Relaxed structures: amorphous Si57B30Ca13 oxynitride with 52% N

A learned potential made each cell by melting and quenching, and DFT then relaxed it at 0 K.

A cell of the glass, with its volume free (B13Ca6N31O29Si25), relaxed in r2SCAN+rVV10:
104
Lattice="10.5785 0 0 0 10.5785 0 0 0 10.5785" pbc="T T T"
N 3.747 3.211 0.013
O 0.109 0.879 0.139
N 8.421 4.202 0.091
N 5.942 4.792 0.13
B 7.254 5.222 0.083
B 3.095 1.932 0.225
Si 5.453 3.204 0.381
O 1.869 5.898 0.406
O 4.09 9.54 0.438
B 0.656 6.342 0.685
Si 9.09 7.103 0.747
Si 5.697 9.159 0.695
Ca 4 5.859 0.964
Si 0.77 1.638 1.393
O 2.38 1.753 1.372
O 0.031 3.111 1.434
Si 8.99 3.434 1.491
O 8.775 8.53 1.494
O 5.429 7.731 1.567
N 10.209 6.079 1.72
N 8.383 1.781 1.857
N 6.761 10.013 1.853
N 5.452 3.019 2.125
B 8.068 9.468 2.164
Si 7.007 2.526 2.727
N 0.43 0.707 2.769
N 8.006 4.005 2.864
Si 9.331 0.94 3.089
B 10.13 5.602 3.081
O 3.277 4.697 3.16
Si 5.512 7.82 3.212
B 6.236 10.503 3.161
O 8.678 10.034 3.312
Si 4.661 3.78 3.47
O 4.059 7.188 3.626
N 6.502 1.213 3.807
N 0.469 4.599 3.76
O 9.057 6.145 3.757
O 6.812 7.015 3.752
N 5.43 9.455 3.754
Si 7.544 5.362 3.94
O 2.955 0.015 4.056
Si 1.414 0.559 4.199
N 5.902 4.647 4.282
Si 2.052 5.111 4.269
O 9.429 1.991 4.368
N 4.194 2.576 4.578
Si 0.065 3.146 4.67
B 3.235 7.481 4.705
N 2 6.761 4.829
N 1.438 2.132 4.89
Si 4.206 9.898 4.85
Si 5.543 1.722 5.168
O 0.63 10.119 5.158
Ca 8.361 7.778 5.616
N 3.709 8.503 5.649
Si 2.885 2.732 5.68
O 2.459 4.339 5.658
N 7.828 5.225 5.771
O 5.017 0.321 5.874
B 0.984 7.069 5.919
Si 6.277 4.471 5.956
O 10.015 3.579 6.12
N 6.343 2.764 6.246
N 10.462 6.303 6.269
B 0.277 9.361 6.288
Si 9.397 5.071 6.545
N 9.527 9.457 6.702
N 1.24 8.321 6.768
Ca 9.502 1.254 6.854
O 5.173 5.216 6.889
N 3.352 2.087 7.127
Si 2.881 8.416 7.143
B 7.008 2.437 7.47
O 3.195 6.895 7.665
O 7.288 1.15 7.783
N 8.007 7.923 7.921
N 0.918 0.847 7.985
B 9.044 8.88 7.951
Si 4.515 6.011 8.104
O 7.31 3.578 8.201
O 9.479 4.858 8.208
Ca 5.161 0.633 8.335
Si 2.225 1.818 8.302
O 3.509 9.413 8.302
Ca 1.097 5.774 8.552
O 5.554 6.944 8.853
O 9.356 2.227 8.999
O 1.934 3.392 8.977
Si 8.713 3.662 9.08
O 3.622 5.075 9.089
Si 6.995 7.714 9.241
N 9.747 9.412 9.209
Si 0.404 0.046 9.335
B 3.129 3.874 9.524
N 3.04 1 9.704
B 0.2 8.537 9.838
N 6.507 9.227 9.845
Si 2.984 9.858 9.856
N 1.425 9.298 9.98
Ca 7.963 0.651 10.13
O 6.046 1.875 10.261
N 10.498 7.224 10.306
N 7.676 6.627 10.514

A cell of the glass, with its volume free (B13Ca5N31O28Si25), relaxed in r2SCAN+rVV10:
102
Lattice="10.9593 0 0 0 10.9593 0 0 0 10.9593" pbc="T T T"
B 0.52 1.183 0.158
Si 8.059 1.272 0.321
B 5.678 3.173 0.452
O 6.765 6.165 0.595
B 3.337 10.648 0.568
N 6.924 2.491 0.727
O 9.208 2.406 0.88
B 8.096 3.155 1.304
O 7.97 0.054 1.381
O 1.017 1.363 1.406
B 0.703 6.375 1.429
O 5.387 4.186 1.497
N 10.635 5.359 1.552
N 3.558 10.122 1.719
Si 6.598 5.202 1.905
N 8.085 4.339 2.075
O 1.377 7.035 2.342
B 1.032 0.662 2.549
B 7.449 0.321 2.613
Si 9.309 5.321 2.727
O 8.573 6.785 2.845
O 0.013 10.798 2.874
O 6.295 10.593 2.95
N 6.233 6.16 3.267
Si 3.076 10.307 3.292
O 2.155 0.739 3.372
O 7.996 1.263 3.45
O 3.609 6.889 3.455
B 7.388 6.95 3.595
Si 2.1 7.407 3.829
N 1.954 9.138 3.933
O 10.2 8.722 4.118
B 5.675 10.827 4.128
Si 0.392 9.873 4.168
O 9.612 4.964 4.317
Si 4.877 6.282 4.327
O 4.345 10.479 4.343
Ca 2.017 4.106 4.671
N 7.454 7.824 4.712
Si 7.388 1.803 4.907
O 4.262 4.816 4.857
N 6.342 3.047 4.958
Si 9.031 8.272 5.143
O 6.325 0.459 5.18
N 1.552 6.548 5.198
N 0.188 10.838 5.571
Si 4.941 3.451 5.724
N 5.178 7.166 5.707
B 6.301 8.021 5.699
N 3.407 2.645 5.844
O 8.627 9.827 5.798
N 8.943 1.777 5.892
Si 9.199 5.435 5.895
N 9.794 7.069 6.108
Si 9.59 0.222 6.268
O 7.667 5.212 6.391
Si 0.576 7.203 6.445
N 6.403 9.085 6.658
B 7.413 9.982 6.677
O 1.054 8.714 6.815
Ca 4.512 10.913 6.783
N 10.079 4.352 6.903
O 1.711 3.982 7.037
Ca 3.538 5.991 7.04
B 2.746 2.931 7.051
Si 0.701 10.267 7.126
Si 9.241 2.874 7.28
O 7.644 0.166 7.367
N 5.201 4.003 7.406
Si 6.846 4.541 7.735
N 10.129 10.563 7.827
Si 0.467 4.757 7.896
N 7.707 3.011 7.995
N 0.865 6.408 7.98
N 1.93 10.958 8.049
O 3.971 9.267 8.258
N 5.509 1.277 8.395
Si 7.132 1.377 8.423
N 3.09 2.469 8.361
N 10.281 2.142 8.492
Ca 5.716 7.962 8.529
Si 4.763 2.748 8.705
N 6.701 5.658 8.965
Si 2.706 9.755 9.049
Si 9.814 0.569 9.18
Si 2.299 1.281 9.228
N 3.375 6.554 9.223
B 0.157 2.833 9.419
Si 1.837 7.032 9.371
N 0.173 4.28 9.532
O 1.629 8.65 9.585
N 8.195 0.8 9.679
O 7.453 8.072 9.862
Si 7.587 6.523 10.113
N 3.033 0.045 10.245
N 1.127 2.063 10.159
N 4.87 3.241 10.295
O 9.129 5.952 10.301
Ca 4.732 5.47 10.526
O 10.57 0.262 10.632
Si 10.518 5.339 10.727
O 0.846 6.504 10.876

A cell of the glass, with its volume free (B13Ca6N31O29Si25), relaxed in r2SCAN+rVV10:
104
Lattice="10.9338 0 0 0 10.9338 0 0 0 10.9338" pbc="T T T"
N 5.495 5.393 0.26
B 6.698 6.211 0.331
N 10.527 10.191 0.364
O 10.898 2.496 0.713
O 8 9.42 0.661
O 5.061 10.077 0.661
Si 9.002 10.74 0.818
Ca 3.361 4.636 0.852
N 1.464 8.908 0.869
N 10.404 4.912 1.127
Si 9.53 6.366 1.19
B 0.818 10.249 1.199
N 7.795 5.993 1.264
Si 6.077 2.141 1.568
B 10.574 3.633 1.568
O 2.332 6.417 1.624
Si 2.647 7.961 1.631
O 7.043 3.423 1.826
N 1.223 0.389 2.014
O 4.49 2.647 1.971
Si 10.837 1.451 2.114
Ca 3.589 0.101 2.178
N 9.248 0.778 2.185
Ca 6.394 9.284 2.274
N 6.45 0.812 2.448
Si 7.435 4.852 2.479
N 10.056 7.317 2.469
N 3.826 8.522 2.631
N 10.64 2.974 2.96
O 2.61 3.929 3.219
Ca 0.829 5.596 3.168
Si 7.899 0.785 3.362
O 6.241 5.521 3.359
Si 3.927 3.062 3.496
O 8.669 4.614 3.5
B 10.158 7.406 3.776
N 8.032 10.211 3.999
O 3.551 1.619 4.208
Si 9.4 3.281 4.163
Si 4.036 8.814 4.284
O 5.006 3.849 4.404
N 8.1 2.143 4.472
B 5.68 5.056 4.517
O 5.507 9.497 4.488
O 2.984 10.058 4.451
N 10.732 7.121 4.929
O 7.43 7.904 4.959
Si 7.09 9.495 5.085
Si 2.862 0.509 5.263
Ca 1.45 3.217 5.29
N 1.237 0.91 5.407
O 3.848 7.742 5.46
B 7.244 2.414 5.646
N 10.241 3.661 5.579
N 5.82 5.823 5.74
O 6.052 1.715 5.924
B 0.501 10.823 5.878
Si 7.315 6.726 6.042
N 8.812 5.974 6.148
B 10.233 6.566 6.132
N 3.043 5.356 6.189
Si 4.304 6.45 6.366
N 10.907 9.785 6.508
N 7.624 3.455 6.578
Si 9.143 4.392 6.584
N 3.797 0.33 6.739
B 3.454 4.195 6.65
O 7.125 9.978 6.659
N 3.561 2.905 6.836
Si 4.778 1.768 6.955
N 0.08 6.252 7.266
N 7.016 7.456 7.564
O 2.537 8.994 7.936
Si 0.796 9.604 7.913
Si 7.084 9.097 7.997
N 4.519 6.876 8.067
Si 3.009 10.67 8.113
Si 7.511 3.762 8.243
B 0.971 6.346 8.198
O 9.145 4.251 8.288
O 1.442 0.16 8.36
O 5.361 1.815 8.486
Si 6.141 6.596 8.731
N 6.372 4.842 8.889
Si 3.155 7.514 8.869
O 5.805 9.545 8.922
O 8.347 9.225 9.03
O 7.81 2.421 9.148
O 0.242 8.798 9.139
N 1.889 6.511 9.184
O 3.726 10.838 9.531
Ca 10.089 2.55 9.587
B 5.211 2.359 9.725
O 4.483 3.53 9.954
B 5.476 4.597 10.062
Si 4.719 9.664 10.129
B 7.387 1.63 10.204
N 6.844 7.241 10.24
O 3.798 8.274 10.188
Si 8.237 8.272 10.36
O 8.444 0.871 10.599
Si 0.052 8.624 10.738
N 6.091 1.869 10.766
N 9.698 7.467 10.772

A cell of the glass, with its volume free (B13Ca5N29O27Si23), relaxed in r2SCAN+rVV10:
97
Lattice="10.4708 0 0 0 10.4708 0 0 0 10.4708" pbc="T T T"
O 5.14 5.536 0.169
Si 5.161 1.058 0.373
Si 2.064 1.236 0.5
N 8.837 0.534 0.552
N 9.383 4.993 0.748
O 2.968 7.805 0.816
B 9.707 8.287 1.038
N 5.446 10.07 0.983
O 2.006 10.187 0.995
B 8.96 1.604 1.255
O 4.882 2.219 1.539
Ca 6.441 3.939 1.524
N 8.435 7.706 1.482
B 9.91 3.967 1.571
Si 1.986 8.761 1.742
N 2.283 2.18 1.883
Si 8.721 6.049 1.895
Ca 4.82 6.822 1.887
N 0.371 8.308 1.945
N 9.103 2.767 2.003
N 0.65 4.111 2.408
O 7.345 5.589 2.564
Si 5.745 9.873 2.612
B 7.715 8.261 2.689
Si 3.798 1.894 2.757
B 1.424 2.955 2.805
N 6.28 8.279 2.928
O 4.869 4.987 3.117
O 2.92 8.519 3.115
N 9.887 6.159 3.222
B 0.517 5.243 3.319
N 4.271 0.318 3.398
O 6.913 0.255 3.429
Si 10.156 7.841 3.51
O 1.471 10.45 3.527
O 7.039 2.811 3.666
N 8.699 8.728 3.697
Si 8.605 2.56 3.782
N 9.367 1.003 3.986
Si 2.94 9.901 4.004
N 3.781 2.975 4.067
N 1.369 2.496 4.23
B 4.658 4.202 4.2
O 1.481 5.44 4.306
Si 0.524 1.008 4.401
Si 8.201 10.22 4.379
Ca 6.539 6.198 4.557
O 0.764 7.936 4.748
B 2.579 2.941 4.946
Ca 5.911 1.611 5.207
O 9.055 3.361 5.191
N 5.22 4.428 5.478
Si 1.17 6.529 5.493
O 2.952 9.94 5.645
O 0.696 0.299 5.857
N 7.666 10.42 5.921
N 8.03 6.882 6.247
N 2.674 3.349 6.328
B 1.954 0.117 6.367
O 10.365 6.072 6.364
O 2.445 6.603 6.486
B 9.003 5.952 6.591
Si 4.342 3.871 6.778
Si 9.112 3.176 6.859
O 6.067 8.134 7.073
B 1.467 3.561 7.245
B 7.044 7.126 7.222
N 0.232 2.657 7.298
Si 8.199 0.31 7.428
O 5.146 2.52 7.421
N 7.884 2.081 7.531
N 8.72 4.765 7.484
N 2.143 0.729 7.637
Si 2.702 5.723 7.888
N 4.272 5.079 8.01
O 4.86 10.3 8.054
N 1.495 4.606 8.158
N 9.729 0.199 8.307
Si 0.57 1.284 8.254
B 7.566 5.013 8.298
Si 6.496 2.556 8.409
N 6.922 6.301 8.422
Si 5.917 9.053 8.407
Si 3.383 0.159 8.598
N 7.449 9.779 8.734
N 6.73 4.085 9.021
Si 5.571 5.401 9.117
O 2.5 6.788 9.097
O 2.702 9.291 9.15
Ca 10.349 5.792 9.241
O 4.975 8.077 9.422
O 6.117 1.706 9.746
Si 3.381 7.969 9.723
Si 8.914 9.988 9.685
O 1 1.639 9.846
O 3.56 1.152 10.008
O 9.79 8.644 10.162

A cell of the glass, with its volume free (B12Ca6N30O27Si24), relaxed in r2SCAN+rVV10:
99
Lattice="10.5192 0 0 0 10.5192 0 0 0 10.5192" pbc="T T T"
N 1.361 7.987 0.005
N 0.435 10.172 0.137
Si 4.139 10.116 0.165
B 0.339 1.177 0.272
Si 1.299 6.238 0.293
Si 5.831 7.417 0.651
O 6.839 2.722 0.797
N 2.566 5.291 0.81
O 8.294 5.897 0.79
O 5.148 5.986 0.797
N 4.774 8.745 0.879
N 9.661 1.751 1.018
Si 7.972 1.595 1.111
N 9.233 8.192 1.165
Si 0.275 8.782 1.155
N 1.482 1.7 1.362
O 0.111 6.09 1.398
B 9.289 6.606 1.513
N 3.818 0.604 1.568
B 5.827 9.123 1.815
B 2.561 1.124 2.113
N 6.653 7.994 2.061
O 6.08 10.405 2.145
B 5.045 0.768 2.311
Si 0.103 2.183 2.387
Si 8.262 8.24 2.632
O 1.067 8.832 2.588
Ca 2.73 3.967 2.674
N 7.947 1.623 2.857
O 0.44 3.643 3.018
O 8.893 6.712 2.984
N 5.234 1.665 3.402
N 2.505 1.277 3.6
N 8.351 9.433 3.744
N 10.489 1.098 3.787
Si 8.822 0.51 3.951
O 2.117 6.726 3.968
Si 1.394 8.201 4.011
Si 6.827 2.052 4.073
N 4.059 4.934 4.329
Ca 10.262 5.379 4.263
Si 4.01 1.239 4.469
B 1.257 1.32 4.451
O 6.411 3.503 4.687
O 2.392 9.178 4.84
Si 3.455 6.345 4.911
O 4.354 7.813 4.884
O 0.128 7.972 4.942
B 3.744 9.052 4.905
O 4.485 10.197 5.011
N 7.781 1.179 5.272
Si 4.943 3.878 5.318
N 4.069 2.399 5.669
Ca 6.627 8.931 5.723
O 1.462 1.68 5.775
O 9.471 10.061 6.082
O 8.547 7.659 6.304
Si 9.985 8.548 6.31
O 2.965 6.279 6.505
N 10.275 5.52 6.641
Si 2.711 2.284 6.718
Si 8.385 0.583 6.772
N 5.074 4.671 6.849
N 7.554 4.897 6.807
B 6.243 5.468 7.027
Si 8.736 6.157 6.978
O 6.228 6.852 7.29
Si 3.515 4.999 7.502
N 2.475 3.694 7.565
O 3.036 0.997 7.698
O 0.312 8.502 7.652
N 7.279 10.243 7.736
O 9.38 1.354 7.796
Si 7.736 3.757 8.175
Ca 2.524 7.859 8.176
Si 10.276 5.155 8.308
O 4.722 8.356 8.271
B 5.783 7.599 8.436
B 9.964 2.272 8.611
N 6.72 2.4 8.603
N 9.461 3.616 8.563
B 3.602 0.372 8.742
N 9.003 6.361 8.698
O 3.71 5.819 8.937
Si 6.599 0.718 8.953
O 0.966 5.478 9.346
Ca 8.91 9.029 9.31
N 4.924 0.445 9.388
O 0.475 1.828 9.438
N 6.924 4.686 9.388
N 2.796 9.971 9.606
N 6.659 7.458 9.662
Si 7.75 6.074 9.806
Ca 2.194 3.165 9.865
Si 6.069 3.336 10.001
B 1.563 9.447 10.117
N 4.445 3.559 10.317
O 7.559 0.458 10.382
Si 4.016 5.166 10.492

A cell of the glass, with its volume free (B13Ca5N29O27Si23), relaxed in r2SCAN+rVV10:
97
Lattice="10.5922 0 0 0 10.5922 0 0 0 10.5922" pbc="T T T"
Ca 2.017 6.724 0.069
Si 9.594 5.195 0.226
O 2.643 4.56 0.415
Si 1.171 3.756 0.504
O 8.228 4.504 0.619
Si 0.951 9.739 0.947
N 7.335 10.339 0.941
Si 8.762 0.803 1.07
O 5.045 3.963 1.162
N 3.719 1.883 1.278
N 10.373 0.303 1.449
N 0.305 5.303 1.405
N 0.878 2.712 1.844
B 4.483 2.838 1.863
O 5.278 8.757 1.934
B 0.436 1.393 2.202
O 1.511 8.874 2.18
O 8.242 1.847 2.345
Ca 7.091 4.313 2.337
Si 6.602 9.614 2.316
B 4.973 7.655 2.731
N 5.895 6.537 2.858
Si 10.508 5.663 3.089
O 7.605 8.589 3.126
O 4.928 2.958 3.246
N 8.924 6.177 3.26
N 6.295 0.232 3.536
Si 1.068 2.954 3.532
N 0.599 1.289 3.638
Si 7.521 7.002 3.577
N 3.811 7.81 3.608
Si 7.562 1.316 3.749
N 1.259 6.675 3.744
Si 1.102 8.4 3.704
O 10.293 9.202 4.001
N 0.102 4.202 4.142
O 2.538 3.2 4.155
B 5.596 6.067 4.259
Si 4.051 3.685 4.414
N 4.227 5.352 4.414
B 3.538 8.995 4.447
Si 10.278 0.164 4.498
Si 2.947 6.551 4.452
O 8.72 0.574 4.569
O 7.118 2.598 4.704
B 5.667 10.407 4.793
N 2.131 9.031 4.929
N 4.468 9.821 5.043
N 6.725 6.383 5.067
Si 10.373 4.154 5.814
O 6.338 0.169 6.058
N 0.171 0.359 6.108
N 4.236 3.146 6.147
O 8.745 4.038 6.056
Si 7.539 3.014 6.221
N 2.694 6.846 6.156
B 1.032 1.475 6.382
O 0.425 2.749 6.417
B 3.233 2.292 6.456
Si 1.889 8.323 6.511
N 2.387 1.357 6.757
O 0.218 8.31 6.778
N 10.585 5.424 6.865
Ca 8.176 6.237 6.88
O 8.043 1.748 7.144
O 6.505 3.923 7.092
O 8.604 9.659 7.133
Si 7.455 0.206 7.195
Si 10.227 9.774 7.16
O 4.427 5.622 7.338
B 3.115 6.1 7.318
Ca 4.266 10.325 7.366
Si 4.919 4.107 7.485
B 1.009 5.637 7.681
N 2.489 8.995 7.966
N 2.143 5.848 8.364
O 0.185 10.368 8.583
O 6.649 10.535 8.6
Ca 10.27 2.19 8.828
N 4.597 3.602 9.084
O 3.972 1.221 9.232
N 6.799 7.031 9.176
Si 1.53 9.577 9.189
B 4.903 2.225 9.507
B 8.051 6.825 9.645
N 9.316 6.534 9.781
B 5.646 6.67 9.757
O 10.574 4.11 9.942
Si 7.105 0.67 10.044
N 8.64 1.339 10.084
O 6.064 1.92 10.09
O 1.691 2.422 10.054
N 4.509 6.254 10.285
O 0.695 8.601 10.324
Si 4.218 4.606 10.478
N 2.164 10.441 10.537
Si 2.886 1.385 10.55
